Relaxed structures: Fd-3m Ge(110) on Pm-3m Mg3NF3(100)

3 cells of Ge(110) on 4 of Mg3NF3(100), with [001] along [011]; the film is strained by +4.5% and −1.5% in the plane and −1.1% along its normal. The learned potential PET-MAD placed the film on the substrate, for up to three pairs of terminations. DFT then relaxed up to 6 Å on each side of the interface, with the rest of the substrate held and the rest of the film rigid, and the same atoms of each slab alone.

The interface (F60Ge66H6Mg60N20), relaxed in r2SCAN+rVV10:
212
Lattice="4.1812 4.1812 0 -8.3625 8.3625 0 0 0 56" pbc="T T F"
F -0.005 2.088 6.767
Mg 2.087 2.087 6.836
F -2.097 4.179 6.766
F 2.084 4.179 6.766
F -4.186 6.27 6.767
Mg -2.095 6.268 6.836
F -0.005 6.27 6.767
Mg 2.087 6.268 6.836
F -6.278 8.361 6.766
F -2.097 8.361 6.766
Mg -2.095 10.449 6.836
F -4.186 10.451 6.767
Mg -0.003 2.087 8.863
N 2.087 2.088 8.889
Mg -2.096 4.179 8.862
F -0.004 4.179 8.901
Mg 2.085 4.179 8.862
F 4.178 4.179 8.901
Mg -4.185 6.269 8.863
N -2.094 6.27 8.889
Mg -0.004 6.269 8.863
N 2.087 6.27 8.889
Mg -6.277 8.36 8.862
F -4.185 8.361 8.901
Mg -2.096 8.36 8.862
F -0.004 8.361 8.901
Mg -4.185 10.45 8.863
N -2.094 10.451 8.889
F -0.002 2.089 10.981
Mg 2.089 2.089 10.98
F -2.094 4.18 10.981
F 2.087 4.18 10.981
F -4.183 6.271 10.981
Mg -2.092 6.271 10.98
F -0.002 6.271 10.981
Mg 2.089 6.271 10.98
F -6.276 8.361 10.981
F -2.094 8.361 10.981
F -4.183 10.452 10.981
Mg -2.092 10.452 10.98
F 0 0 13.076
N -2.091 2.091 13.076
Mg 0 2.091 13.076
N 2.091 2.091 13.076
F -4.181 4.181 13.076
Mg -2.091 4.181 13.076
F 0 4.181 13.076
Mg 2.091 4.181 13.076
N -6.272 6.272 13.076
Mg -4.181 6.272 13.076
N -2.091 6.272 13.076
Mg 0 6.272 13.076
Mg -6.272 8.363 13.076
F -4.181 8.363 13.076
Mg -2.091 8.363 13.076
Mg -4.181 10.453 13.076
Mg -2.091 2.091 15.167
F 0 2.091 15.167
Mg 2.091 2.091 15.167
F -2.091 4.181 15.167
F 2.091 4.181 15.167
Mg -6.272 6.272 15.167
F -4.181 6.272 15.167
Mg -2.091 6.272 15.167
F 0 6.272 15.167
F -6.272 8.363 15.167
F -2.091 8.363 15.167
F -4.181 10.453 15.167
F 0 0 17.257
N -2.091 2.091 17.257
Mg 0 2.091 17.257
N 2.091 2.091 17.257
F -4.181 4.181 17.257
Mg -2.091 4.181 17.257
F 0 4.181 17.257
Mg 2.091 4.181 17.257
N -6.272 6.272 17.257
Mg -4.181 6.272 17.257
N -2.091 6.272 17.257
Mg 0 6.272 17.257
Mg -6.272 8.363 17.257
F -4.181 8.363 17.257
Mg -2.091 8.363 17.257
Mg -4.181 10.453 17.257
Mg -2.091 2.091 19.348
F 0 2.091 19.348
Mg 2.091 2.091 19.348
F -2.091 4.181 19.348
F 2.091 4.181 19.348
Mg -6.272 6.272 19.348
F -4.181 6.272 19.348
Mg -2.091 6.272 19.348
F 0 6.272 19.348
F -6.272 8.363 19.348
F -2.091 8.363 19.348
F -4.181 10.453 19.348
N -2.087 2.095 21.437
Mg -0.004 2.096 21.446
Mg -2.086 4.177 21.445
F 0.004 4.185 21.431
F -4.185 8.359 21.431
Mg -2.095 8.367 21.446
Mg -4.176 10.448 21.446
N -2.094 10.45 21.437
F 0 0 21.465
N 2.091 2.091 21.454
F -4.181 4.181 21.465
Mg 2.091 4.192 21.458
Mg -4.192 6.273 21.457
N -2.091 6.272 21.454
Mg 0.011 6.271 21.459
Mg -6.272 8.352 21.457
Mg -2.075 2.107 23.544
Mg 2.091 2.09 23.517
Mg -2.095 6.27 23.517
Mg -2.105 10.439 23.544
F -0.048 2.128 23.552
F -2.055 4.133 23.552
F 2.074 4.264 23.577
F -4.262 6.29 23.576
F 0.083 6.255 23.577
F -6.254 8.282 23.577
F -2.129 8.412 23.552
F -4.132 10.416 23.552
F 0 0.001 25.369
F -4.181 4.181 25.37
N 2.091 2.092 25.517
N -2.091 6.272 25.517
Mg 0.089 2.086 25.677
Mg 2.124 4.129 25.727
Mg -2.097 4.27 25.677
Mg -4.127 6.24 25.733
Mg -0.054 6.305 25.726
Mg -2.084 8.275 25.672
Mg -6.305 8.418 25.731
Mg -4.268 10.46 25.675
F 0.045 4.226 25.779
F -4.226 8.318 25.779
N -2.013 2.169 25.869
N -2.168 10.376 25.867
Ge -2.067 2.114 27.922
Ge -2.12 10.423 27.923
Ge 2.974 4.009 28.331
Ge -4.013 5.383 28.33
Ge -0.173 7.152 28.329
Ge -7.157 8.531 28.328
Ge -0.617 3.564 29.947
Ge -3.571 8.973 29.946
Ge 1.826 3.277 30.318
Ge -0.902 6.008 30.318
Ge -3.285 6.529 30.32
Ge -6.014 9.257 30.32
Ge -1.549 2.631 32.087
Ge -2.642 9.902 32.089
Ge 2.957 4.382 32.195
Ge -4.393 5.399 32.195
Ge 0.202 7.138 32.196
Ge -7.144 8.15 32.195
Ge 1.912 3.307 34.142
Ge -0.528 3.652 34.142
Ge -0.875 6.094 34.142
Ge -3.316 6.44 34.142
Ge -3.663 8.881 34.142
Ge -6.103 9.227 34.142
Ge -1.572 2.61 36.121
Ge 2.956 4.349 36.121
Ge -4.359 5.397 36.121
Ge 0.169 7.137 36.121
Ge -7.147 8.185 36.121
Ge -2.619 9.924 36.121
Ge 1.912 3.307 38.1
Ge -0.528 3.652 38.1
Ge -0.875 6.094 38.1
Ge -3.316 6.44 38.1
Ge -3.663 8.881 38.1
Ge -6.103 9.227 38.1
Ge -1.572 2.61 40.079
Ge 2.956 4.349 40.079
Ge -4.359 5.397 40.079
Ge 0.169 7.137 40.079
Ge -7.147 8.185 40.079
Ge -2.619 9.924 40.079
Ge 1.912 3.307 42.058
Ge -0.528 3.652 42.058
Ge -0.875 6.094 42.058
Ge -3.316 6.44 42.058
Ge -3.663 8.881 42.058
Ge -6.103 9.227 42.058
Ge -1.568 2.607 44.037
Ge 2.958 4.345 44.036
Ge -4.355 5.394 44.037
Ge 0.17 7.132 44.036
Ge -7.143 8.182 44.037
Ge -2.617 9.92 44.036
Ge 1.916 3.3 46.014
Ge -0.52 3.651 46.013
Ge -0.871 6.088 46.014
Ge -3.307 6.439 46.013
Ge -3.659 8.875 46.014
Ge -6.095 9.226 46.013
Ge -1.586 2.584 47.934
Ge 2.987 4.369 47.932
Ge -4.374 5.371 47.934
Ge 0.199 7.156 47.932
Ge -7.161 8.159 47.934
Ge -2.588 9.943 47.932
H -0.998 3.174 49.231
H 2.393 3.776 49.224
H -3.786 5.961 49.231
H -0.394 6.564 49.224
H -6.573 8.748 49.231
H -3.182 9.351 49.224

The strained slab of Fd-3m Ge(110) alone (Ge66H6), relaxed in r2SCAN+rVV10:
72
Lattice="4.1812 4.1812 0 -8.3625 8.3625 0 0 0 34.56" pbc="T T F"
Ge 2.839 4.24 6.697
Ge 0.052 7.027 6.697
Ge -2.736 9.815 6.697
Ge -1.864 2.324 7.455
Ge -4.652 5.111 7.455
Ge -7.439 7.899 7.455
Ge 1.931 3.331 8.862
Ge -0.492 3.696 8.887
Ge -0.857 6.119 8.862
Ge -3.279 6.483 8.887
Ge -3.644 8.906 8.862
Ge -6.067 9.271 8.887
Ge -1.585 2.602 10.868
Ge 2.944 4.344 10.865
Ge -4.373 5.39 10.868
Ge 0.156 7.131 10.865
Ge -7.16 8.177 10.868
Ge -2.631 9.919 10.865
Ge 1.908 3.308 12.851
Ge -0.532 3.654 12.851
Ge -0.879 6.096 12.851
Ge -3.32 6.442 12.851
Ge -3.667 8.883 12.851
Ge -6.107 9.229 12.851
Ge -1.576 2.612 14.83
Ge 2.952 4.351 14.83
Ge -4.364 5.399 14.83
Ge 0.165 7.139 14.83
Ge -7.151 8.187 14.83
Ge -2.623 9.926 14.83
Ge 1.908 3.308 16.809
Ge -0.532 3.654 16.809
Ge -0.879 6.096 16.809
Ge -3.32 6.442 16.809
Ge -3.667 8.883 16.809
Ge -6.107 9.229 16.809
Ge -1.576 2.612 18.788
Ge 2.952 4.351 18.788
Ge -4.364 5.399 18.788
Ge 0.165 7.139 18.788
Ge -7.151 8.187 18.788
Ge -2.623 9.926 18.788
Ge 1.908 3.308 20.767
Ge -0.532 3.654 20.767
Ge -0.879 6.096 20.767
Ge -3.32 6.442 20.767
Ge -3.667 8.883 20.767
Ge -6.107 9.229 20.767
Ge -1.572 2.609 22.746
Ge 2.954 4.347 22.745
Ge -4.36 5.396 22.746
Ge 0.166 7.134 22.745
Ge -7.147 8.184 22.746
Ge -2.621 9.922 22.745
Ge 1.912 3.302 24.723
Ge -0.524 3.653 24.721
Ge -0.876 6.09 24.723
Ge -3.312 6.44 24.721
Ge -3.663 8.877 24.723
Ge -6.099 9.228 24.721
Ge -1.591 2.586 26.642
Ge 2.982 4.37 26.641
Ge -4.378 5.373 26.642
Ge 0.195 7.158 26.641
Ge -7.166 8.161 26.642
Ge -2.593 9.945 26.641
H -1.002 3.175 27.939
H 2.389 3.778 27.933
H -3.79 5.963 27.939
H -0.398 6.566 27.933
H -6.578 8.75 27.939
H -3.186 9.353 27.933

The interface (F60Ge66H6Mg60N20), relaxed in r2SCAN+rVV10:
212
Lattice="4.1812 4.1812 0 -8.3625 8.3625 0 0 0 57.6" pbc="T T F"
F -0.005 4.178 7.258
F 4.177 4.178 7.258
F -4.186 8.36 7.258
F -0.005 8.36 7.258
Mg -0.005 2.087 7.468
N 2.085 2.088 7.507
Mg -2.096 4.178 7.469
Mg 2.085 4.178 7.469
Mg -4.186 6.269 7.468
N -2.096 6.269 7.507
Mg -0.005 6.269 7.468
N 2.085 6.269 7.507
Mg -6.277 8.359 7.469
Mg -2.096 8.359 7.469
Mg -4.186 10.45 7.468
N -2.096 10.45 7.507
F -0.003 2.087 9.606
Mg 2.087 2.088 9.599
F -2.096 4.179 9.606
F 2.086 4.179 9.606
F -4.184 6.269 9.606
Mg -2.095 6.269 9.599
F -0.003 6.269 9.606
Mg 2.086 6.269 9.599
F -6.277 8.36 9.606
F -2.095 8.36 9.606
F -4.184 10.45 9.606
Mg -2.095 10.45 9.599
F 0 0 11.712
Mg -0.001 2.089 11.701
N 2.09 2.09 11.708
F -4.182 4.181 11.712
Mg -2.091 4.18 11.7
F 0 4.181 11.712
Mg 2.09 4.18 11.7
Mg -4.182 6.27 11.701
N -2.091 6.271 11.708
Mg -0.001 6.27 11.701
N 2.09 6.271 11.708
Mg -6.272 8.361 11.7
F -4.182 8.362 11.712
Mg -2.091 8.361 11.7
Mg -4.182 10.451 11.701
N -2.091 10.452 11.708
Mg -2.091 2.091 13.803
F 0 2.091 13.803
Mg 2.091 2.091 13.803
F -2.091 4.181 13.803
F 2.091 4.181 13.803
Mg -6.272 6.272 13.803
F -4.181 6.272 13.803
Mg -2.091 6.272 13.803
F 0 6.272 13.803
F -6.272 8.363 13.803
F -2.091 8.363 13.803
F -4.181 10.453 13.803
F 0 0 15.893
N -2.091 2.091 15.893
Mg 0 2.091 15.893
N 2.091 2.091 15.893
F -4.181 4.181 15.893
Mg -2.091 4.181 15.893
F 0 4.181 15.893
Mg 2.091 4.181 15.893
N -6.272 6.272 15.893
Mg -4.181 6.272 15.893
N -2.091 6.272 15.893
Mg 0 6.272 15.893
Mg -6.272 8.363 15.893
F -4.181 8.363 15.893
Mg -2.091 8.363 15.893
Mg -4.181 10.453 15.893
Mg -2.091 2.091 17.984
F 0 2.091 17.984
Mg 2.091 2.091 17.984
F -2.091 4.181 17.984
F 2.091 4.181 17.984
Mg -6.272 6.272 17.984
F -4.181 6.272 17.984
Mg -2.091 6.272 17.984
F 0 6.272 17.984
F -6.272 8.363 17.984
F -2.091 8.363 17.984
F -4.181 10.453 17.984
F 0 0 20.074
N -2.091 2.091 20.074
Mg 0 2.091 20.074
N 2.091 2.091 20.074
F -4.181 4.181 20.074
Mg -2.091 4.181 20.074
F 0 4.181 20.074
Mg 2.091 4.181 20.074
N -6.272 6.272 20.074
Mg -4.181 6.272 20.074
N -2.091 6.272 20.074
Mg 0 6.272 20.074
Mg -6.272 8.363 20.074
F -4.181 8.363 20.074
Mg -2.091 8.363 20.074
Mg -4.181 10.453 20.074
Mg -2.09 2.09 22.179
F 0.002 2.089 22.17
Mg 2.09 2.093 22.169
F -2.09 4.18 22.175
F 2.093 4.18 22.171
F -4.181 6.272 22.171
Mg -2.088 6.271 22.18
F 0.001 6.271 22.177
F -6.269 8.359 22.167
F -2.091 8.361 22.174
Mg -2.086 10.445 22.17
F -4.178 10.45 22.168
F 0.006 4.175 24.249
N -2.08 2.083 24.275
Mg 0.003 2.089 24.286
Mg -2.088 4.176 24.295
Mg 2.094 4.18 24.291
N -6.27 6.271 24.26
Mg -4.176 6.268 24.287
N -2.096 6.272 24.278
Mg 0.003 6.269 24.298
F -8.355 8.356 24.251
Mg -6.27 8.36 24.266
F -4.18 8.364 24.266
Mg -2.086 8.357 24.301
F -0.001 8.363 24.253
N -6.265 10.445 24.252
Mg -4.177 10.451 24.272
Mg -6.258 6.287 26.3
F -0.008 6.273 26.333
Mg -6.273 10.443 26.291
Mg -2.064 2.098 26.358
F 0.037 2.086 26.407
F 2.112 4.13 26.375
F -2.086 4.163 26.358
Mg -2.097 6.241 26.354
F -4.202 6.275 26.403
F -6.282 8.364 26.392
F -2.095 8.399 26.418
F -4.171 10.46 26.412
Ge -4.253 8.531 28.918
Ge 1.22 5.843 29.061
Ge -1.272 5.888 29.186
Ge 1.608 3.543 29.761
Ge -1.981 8.108 29.801
Ge -4.593 10.825 29.769
Ge -2.328 4.916 31.2
Ge -4.753 5.329 31.22
Ge -5.053 7.796 31.231
Ge 0.334 2.126 31.298
Ge -2.104 2.428 31.273
Ge -7.507 8.076 31.295
Ge -1.332 5.935 33.241
Ge -1.638 8.399 33.222
Ge 1.477 3.175 33.267
Ge 1.107 5.609 33.279
Ge -4.079 8.747 33.271
Ge -4.438 11.18 33.267
Ge 0.435 2.124 35.244
Ge -2.006 2.47 35.244
Ge -2.353 4.912 35.244
Ge -4.793 5.258 35.244
Ge -5.14 7.699 35.244
Ge -7.581 8.045 35.244
Ge 1.479 3.167 37.223
Ge 1.132 5.609 37.223
Ge -1.309 5.954 37.223
Ge -1.656 8.396 37.223
Ge -4.096 8.742 37.223
Ge -4.443 11.184 37.223
Ge 0.435 2.124 39.202
Ge -2.006 2.47 39.202
Ge -2.353 4.912 39.202
Ge -4.793 5.258 39.202
Ge -5.14 7.699 39.202
Ge -7.581 8.045 39.202
Ge 1.479 3.167 41.18
Ge 1.132 5.609 41.181
Ge -1.309 5.954 41.18
Ge -1.656 8.396 41.181
Ge -4.096 8.742 41.18
Ge -4.443 11.184 41.181
Ge 0.435 2.124 43.16
Ge -2.006 2.47 43.159
Ge -2.353 4.912 43.16
Ge -4.793 5.258 43.159
Ge -5.14 7.699 43.16
Ge -7.581 8.045 43.159
Ge 1.48 3.163 45.138
Ge 1.136 5.606 45.138
Ge -1.307 5.95 45.138
Ge -1.652 8.393 45.138
Ge -4.095 8.738 45.138
Ge -4.439 11.181 45.138
Ge 0.438 2.118 47.116
Ge -1.998 2.469 47.114
Ge -2.349 4.906 47.116
Ge -4.785 5.256 47.114
Ge -5.137 7.693 47.116
Ge -7.572 8.044 47.114
Ge 1.509 3.186 49.033
Ge 1.117 5.583 49.035
Ge -1.279 5.974 49.033
Ge -1.67 8.37 49.035
Ge -4.066 8.761 49.033
Ge -4.458 11.158 49.035
H 0.916 2.594 50.326
H -1.872 5.382 50.326
H 1.705 6.173 50.332
H -4.659 8.169 50.326
H -1.082 8.96 50.332
H -3.87 11.748 50.332
